Relaxed surfaces of CaBi2Ta2O9 (Cmc21)

Miller indices refer to the conventional cell with roughly a = 24.9 Å, b = 5.4 Å, c = 5.5 Å. A slab's termination, or an adsorbate's site, needn't be the most stable one. Unless it was free, the lattice is the bulk crystal's, which may come from another functional.

A (110) slab (12 Bi, 6 Ca, 54 O and 12 Ta atoms), relaxed in r2SCAN+rVV10 with the first 40 atoms held:
84
Lattice="5.4543 0 0 0 12.7259 0 0 0 31.201" pbc="T T F"
O 2.376 10.045 12.042
O 2.511 1.285 12.075
Ta 2.557 12.133 12.083
O 0.824 7.811 12.195
Bi 0.142 2.268 12.551
O 3.551 7.679 12.801
O 0.824 12.013 13.11
Bi 2.87 4.698 13.359
O 3.551 11.881 13.715
O 5.238 5.682 13.836
Ta 5.284 7.56 13.827
O 5.103 9.648 13.868
O 1.398 3.205 14.228
O 4.125 3.184 14.327
Ca 2.752 9.552 14.306
Ta 5.284 11.564 14.699
O 1.323 7.802 15.062
O 5.238 0.542 15.488
Bi 2.87 1.634 15.463
O 4.05 7.711 15.48
Bi 0.142 4.18 15.738
O 2.511 5.273 15.713
O 1.323 10.83 15.721
O 4.05 10.739 16.139
Ta 2.557 6.977 16.502
O 1.398 2.631 16.874
Ca 0.025 8.989 16.895
O 4.125 2.61 16.973
O 2.376 8.893 17.333
O 2.511 0.133 17.365
Ta 2.557 10.981 17.374
O 0.824 6.659 17.486
Bi 0.142 1.116 17.842
O 3.551 6.528 18.091
O 0.824 10.861 18.4
Bi 2.87 3.547 18.65
O 3.551 10.73 19.006
O 5.238 4.53 19.126
Ta 5.284 6.408 19.118
O 5.103 8.496 19.159
O 3.549 9.109 7.627
Bi 2.985 5.942 8.262
O 0.158 10.851 8.421
O 3.61 0.055 8.468
O 5.228 7.023 8.472
Ta 5.029 8.895 8.659
Ca 2.427 10.807 8.707
O 4.191 4.379 8.977
O 1.573 4.454 8.985
Ta 5.104 12.595 9.493
O 1.371 8.939 9.795
O 5.431 1.609 10.049
Bi 2.825 2.85 10.064
O 2.801 6.575 10.276
O 4.099 9.046 10.284
Bi 0.144 5.259 10.357
O 1.414 11.942 10.466
O 4.169 11.864 10.966
Ta 2.496 8.221 11.215
O 1.398 3.763 11.571
O 4.137 3.757 11.629
Ca 0.096 10.164 11.684
Ca 2.823 8.377 19.517
O 1.41 2.058 19.572
O 4.125 2.052 19.63
Ta 5.224 10.32 19.986
O 1.442 6.677 20.235
O 4.141 6.599 20.735
Bi 2.871 0.556 20.844
O 1.372 9.495 20.917
O 0.074 11.965 20.925
Bi 0.097 2.965 21.137
O 2.703 4.206 21.152
O 4.098 9.602 21.406
Ta 2.377 5.946 21.708
O 1.464 1.436 22.224
O 4.301 1.361 22.216
Ca 5.154 7.734 22.494
Ta 2.302 9.646 22.542
O 0.883 5.76 22.733
O 2.501 11.518 22.729
O 2.885 7.69 22.78
Bi 0.258 12.599 22.939
O 0.822 9.432 23.574

A (110) slab (12 Bi, 6 Ca, 54 O and 12 Ta atoms), relaxed in r2SCAN+rVV10 with the first 40 atoms held:
84
Lattice="5.4543 0 0 0 12.7259 0 0 0 30.5821" pbc="T T F"
O 2.376 11.197 11.733
Ta 2.557 0.559 11.774
O 2.511 2.437 11.765
O 0.824 8.963 11.886
Bi 0.142 3.42 12.242
O 3.551 8.831 12.491
O 0.824 0.439 12.801
Bi 2.87 5.85 13.05
O 3.551 0.307 13.406
O 5.238 6.834 13.526
Ta 5.284 8.711 13.518
O 5.103 10.799 13.559
O 1.398 4.357 13.919
O 4.125 4.335 14.017
Ca 2.752 10.704 13.996
Ta 5.284 12.715 14.39
O 1.323 8.954 14.752
O 5.238 1.694 15.178
Bi 2.87 2.786 15.153
O 4.05 8.863 15.171
Bi 0.142 5.332 15.429
O 2.511 6.425 15.404
O 1.323 11.982 15.411
O 4.05 11.891 15.83
Ta 2.557 8.129 16.192
O 1.398 3.783 16.565
Ca 0.025 10.14 16.586
O 4.125 3.762 16.663
O 2.376 10.045 17.023
O 2.511 1.285 17.056
Ta 2.557 12.133 17.064
O 0.824 7.811 17.176
Bi 0.142 2.268 17.532
O 3.551 7.679 17.782
O 0.824 12.013 18.091
Bi 2.87 4.698 18.34
O 3.551 11.881 18.696
O 5.238 5.682 18.817
Ta 5.284 7.56 18.809
O 5.103 9.648 18.849
O 4.281 11.064 7.531
O 0.666 0.793 7.723
Bi 2.75 6.942 7.929
O 4.975 8.125 7.978
Ca 2.526 12.496 8.362
O 3.554 1.804 8.493
Ta 5.167 9.861 8.53
O 1.358 5.511 8.67
O 4.018 5.517 8.679
Ta 5.236 1.376 9.183
O 1.419 10.305 9.305
Bi 2.624 3.87 9.734
O 0.341 3.041 9.834
O 2.537 7.8 9.885
Bi 5.44 6.298 10.12
O 4.182 9.994 10.108
O 1.275 0.365 10.26
O 4.07 0.274 10.531
Ta 2.507 9.372 10.962
O 4.141 4.889 11.347
O 1.381 4.995 11.349
Ca 0.039 11.436 11.38
O 4.108 3.123 19.233
O 1.414 3.229 19.236
Ca 2.766 9.408 19.202
Ta 5.234 11.473 19.62
O 1.343 7.844 20.051
O 4.002 7.754 20.322
Bi 2.713 1.821 20.462
O 1.455 10.851 20.474
O 5.264 0.318 20.697
O 3.069 5.078 20.748
Bi 5.351 4.249 20.848
O 4.146 10.54 21.277
Ta 2.509 6.743 21.399
O 1.291 2.602 21.903
O 4.086 2.607 21.912
O 0.826 6.315 22.089
Ta 2.44 10.983 22.052
Ca 5.253 8.348 22.22
O 2.248 12.72 22.604
Bi 0.023 1.177 22.653
O 3.393 7.326 22.859
O 1.554 9.781 23.051
